Relaxed surfaces of Sc3C2 (Fddd)

Miller indices refer to the conventional cell with roughly a = 6.6 Å, b = 9.4 Å, c = 19.9 Å. A slab's termination, or an adsorbate's site, needn't be the most stable one. Unless it was free, the lattice is the bulk crystal's, which may come from another functional.

A (010) slab (24 C and 36 Sc atoms, net moment 11.7 μB), relaxed in r2SCAN:
60
Lattice="6.6917 0 0 -3.3458 10.022 0 0 0 27.0391" pbc="T T F"
Sc 5.692 0.998 7.468
Sc -0.673 4.013 7.468
C 0.819 5.819 7.631
C 0.854 9.214 7.631
Sc 2.609 0.951 7.717
C 0.786 2.417 7.71
C 4.233 2.594 7.71
Sc 2.41 4.06 7.717
Sc -0.631 7.479 7.684
Sc 2.304 7.554 7.684
Sc 0.926 5.92 9.841
Sc 0.746 9.113 9.841
C -0.839 7.47 9.933
C 2.512 7.563 9.933
C 2.515 0.813 9.965
Sc 0.98 2.496 9.967
Sc 4.039 2.515 9.967
C 2.504 4.198 9.965
Sc 4.095 5.937 10.08
Sc -2.422 9.096 10.08
Sc 2.419 0.94 12.195
Sc 2.6 4.071 12.195
C 4.192 5.827 12.316
Sc -0.984 7.519 12.323
Sc 2.657 7.514 12.323
C -2.519 9.206 12.316
C 4.184 2.447 12.358
C 0.835 2.564 12.358
Sc 5.945 0.942 12.483
Sc -0.926 4.069 12.483
Sc 4.272 5.953 14.556
Sc -2.599 9.08 14.556
C 5.865 0.816 14.723
Sc 0.689 2.508 14.716
Sc 4.33 2.503 14.716
C -0.846 4.195 14.723
C 2.511 7.458 14.681
C -0.838 7.575 14.681
Sc 0.746 5.951 14.844
Sc 0.927 9.082 14.844
Sc 5.768 0.926 16.959
Sc -0.749 4.085 16.959
C 0.834 2.459 17.106
C 4.185 2.552 17.106
C 0.842 5.824 17.074
Sc -0.693 7.507 17.072
Sc 2.366 7.526 17.072
C 0.831 9.209 17.074
Sc 2.599 0.909 17.198
Sc 2.419 4.102 17.198
Sc 0.936 5.962 19.323
C -0.887 7.428 19.329
C 2.56 7.605 19.329
Sc 0.737 9.071 19.323
C 2.492 0.808 19.408
Sc 1.042 2.468 19.355
Sc 3.977 2.543 19.355
C 2.527 4.203 19.408
Sc 4.019 6.009 19.571
Sc -2.346 9.024 19.571

A (103) slab (40 C and 60 Sc atoms, net moment 19.6 μB), relaxed in r2SCAN:
100
Lattice="9.4932 0 0 0 14.1842 0 0 0 24.6321" pbc="T T F"
Sc 8.348 1.34 7.478
Sc 0.983 3.532 7.458
Sc 5.892 8.432 7.478
Sc 3.763 10.624 7.458
C 6.011 1.129 7.639
C 8.229 8.221 7.639
Sc 3.57 1.027 7.667
C 1.167 1.233 7.669
Sc 6.119 3.323 7.696
C 8.317 3.523 7.69
C 1.219 5.824 7.681
Sc 8.458 5.904 7.719
Sc 3.409 6.067 7.705
Sc 1.177 8.12 7.667
C 3.579 8.325 7.669
Sc 8.121 10.416 7.696
C 5.923 10.615 7.69
C 3.527 12.917 7.681
Sc 5.782 12.996 7.719
Sc 1.338 13.159 7.705
Sc 5.81 1.134 9.836
Sc 8.43 8.226 9.836
Sc 1.325 1.067 9.936
C 5.938 3.526 9.924
C 3.588 5.88 9.902
Sc 1.181 5.996 9.881
Sc 3.422 8.159 9.936
C 8.302 10.618 9.924
C 1.159 12.972 9.902
Sc 3.566 13.089 9.881
C 3.562 1.188 9.957
Sc 8.194 3.671 9.986
Sc 5.951 5.812 10.045
C 8.316 5.922 10.011
C 1.184 8.28 9.957
Sc 6.046 10.763 9.986
Sc 8.289 12.904 10.045
C 5.923 13.014 10.011
Sc 3.695 3.544 10.068
Sc 1.052 10.636 10.068
Sc 5.932 3.64 12.198
Sc 3.701 5.897 12.159
Sc 8.308 10.732 12.198
Sc 1.046 12.989 12.159
C 1.187 1.163 12.308
Sc 3.422 1.314 12.315
C 8.297 3.484 12.301
C 3.55 3.586 12.331
Sc 8.169 5.756 12.317
C 5.934 5.907 12.324
C 3.559 8.255 12.308
Sc 1.324 8.406 12.315
C 5.943 10.576 12.301
C 1.196 10.678 12.331
Sc 6.071 12.848 12.317
C 8.306 12.999 12.324
Sc 1.185 3.43 12.434
Sc 3.561 10.522 12.434
Sc 8.447 1.173 12.473
Sc 5.793 8.265 12.473
C 3.57 1.149 14.621
Sc 1.205 1.258 14.587
Sc 3.447 3.399 14.646
Sc 8.441 3.526 14.564
C 1.177 8.241 14.621
Sc 3.542 8.35 14.587
Sc 1.299 10.492 14.646
Sc 5.798 10.618 14.564
C 8.334 1.19 14.73
C 1.191 3.544 14.708
C 8.309 5.882 14.676
Sc 6.071 6.003 14.696
C 5.905 8.283 14.73
C 3.555 10.636 14.708
C 5.931 12.974 14.676
Sc 8.168 13.096 14.696
Sc 5.928 1.074 14.751
Sc 1.063 5.936 14.796
Sc 8.312 8.166 14.751
Sc 3.684 13.028 14.796
Sc 8.155 1.003 16.927
Sc 3.711 1.166 16.913
C 3.571 3.547 16.942
Sc 1.372 3.747 16.936
Sc 6.085 8.095 16.927
Sc 1.036 8.258 16.913
C 1.176 10.639 16.942
Sc 3.374 10.839 16.936
C 5.966 1.246 16.951
C 5.914 5.838 16.963
C 1.264 5.941 16.993
Sc 8.316 6.043 16.965
C 8.274 8.338 16.951
C 8.326 12.93 16.963
C 3.482 13.033 16.993
Sc 5.924 13.135 16.965
Sc 5.73 3.538 17.174
Sc 3.601 5.73 17.154
Sc 8.51 10.63 17.174
Sc 1.146 12.822 17.154

A (001) slab (16 C and 24 Sc atoms, net moment 4.1 μB), relaxed in r2SCAN:
40
Lattice="5.8073 0 0 -1.952 5.4694 0 0 0 33.3126" pbc="T T F"
C -1.464 4.102 7.615
Sc 0.306 2.85 7.659
Sc 2.573 5.354 7.659
C -0.488 1.367 9.093
Sc 3.47 2.82 9.145
C 1.44 4.102 9.059
Sc -0.591 5.384 9.145
Sc 0.416 2.894 10.724
Sc 2.463 5.31 10.724
C -1.464 4.102 10.854
C 1.44 4.102 12.434
Sc 3.322 2.883 12.588
Sc -0.442 5.321 12.588
C 2.416 1.367 14.098
Sc 0.558 2.855 14.156
C -1.464 4.102 14.214
Sc 2.321 5.349 14.156
Sc 3.219 2.738 15.72
Sc -0.34 5.466 15.72
C 1.44 4.102 15.833
C 2.416 1.367 17.48
Sc 4.195 0.004 17.593
Sc 0.636 2.731 17.593
C -0.488 1.367 19.099
Sc 1.534 0.12 19.156
Sc 3.297 2.614 19.156
C 1.44 4.102 19.215
Sc 4.298 0.148 20.724
Sc 0.534 2.587 20.724
C 2.416 1.367 20.879
C -0.488 1.367 22.459
Sc 1.392 0.159 22.589
Sc 3.439 2.576 22.589
Sc 4.446 0.085 24.168
Sc 0.385 2.649 24.168
C -1.464 4.102 24.22
C 2.416 1.367 24.253
Sc 1.282 0.115 25.654
C -0.488 1.367 25.698
Sc 3.549 2.619 25.654

A (115) slab (32 C and 48 Sc atoms, net moment 4.2 μB), relaxed in r2SCAN:
80
Lattice="5.8073 0 0 1.9762 16.9531 0 0 0 27.5518" pbc="T T F"
Sc 3.997 1.246 7.742
Sc 5.068 4.201 7.68
Sc 5.229 14.956 8.236
C 3.334 3.197 8.329
Sc 3.04 8.305 8.311
Sc 4.25 11.802 8.324
C 2.474 0.059 8.597
C 3.516 13.747 8.85
Sc 1.455 2.123 8.972
Sc 2.295 5.216 8.99
C 2.762 10.335 9.093
C 1.397 7.364 9.301
C 4.17 9.844 9.315
Sc 2.56 15.824 9.404
C 6.197 4.171 9.493
Sc 1.66 12.781 9.678
Sc 6.434 9.458 9.759
C 6.374 14.772 10.071
Sc 5.348 6.203 10.203
Sc 4.306 3.22 10.485
Sc 5.311 16.751 10.728
C 3.341 5.233 10.978
Sc 4.31 13.791 10.955
Sc 3.287 10.51 11.345
Sc 2.196 7.217 11.389
C 3.426 15.787 11.509
Sc 1.318 4.144 11.695
C 2.449 12.616 11.768
C 1.423 9.358 11.961
Sc 7.354 14.741 12.127
Sc 0.441 0.869 12.187
C 6.241 6.182 12.273
C 5.289 2.995 12.54
Sc 6.384 11.358 12.619
C 6.32 16.741 12.834
Sc 5.486 8.341 12.92
Sc 4.484 5.041 13.026
C 4.354 10.311 13.329
Sc 3.443 1.801 13.437
Sc 4.428 15.844 13.644
Sc 3.331 12.266 13.908
Sc 2.34 9.356 14.115
C 1.429 0.845 14.223
Sc 1.299 6.116 14.526
Sc 6.104 2.816 14.632
C 1.44 11.369 14.717
Sc 7.183 16.751 14.932
C 6.301 8.162 15.012
C 5.349 4.975 15.279
Sc 5.342 10.288 15.365
Sc 6.213 13.368 15.424
C 4.36 1.798 15.59
C 5.311 15.494 15.784
Sc 4.465 7.013 15.857
C 4.333 12.322 16.043
Sc 2.496 0.647 16.206
Sc 3.587 3.939 16.163
C 2.442 5.924 16.574
Sc 3.449 14.319 16.597
Sc 2.448 11.359 16.824
Sc 1.477 7.936 17.067
Sc 6.243 4.954 17.349
C 7.193 13.337 17.481
Sc 5.157 1.699 17.793
Sc 6.099 15.328 17.874
C 5.393 6.986 18.059
Sc 5.199 12.285 18.147
C 1.613 1.312 18.236
C 4.386 3.793 18.251
C 3.021 0.822 18.459
Sc 3.488 5.941 18.562
Sc 4.328 9.034 18.58
C 4.243 14.363 18.702
C 3.309 11.097 18.955
Sc 2.743 2.852 19.241
C 2.449 7.96 19.223
Sc 3.51 16.308 19.228
Sc 2.53 13.153 19.316
Sc 1.786 9.91 19.809
Sc 6.523 6.955 19.871
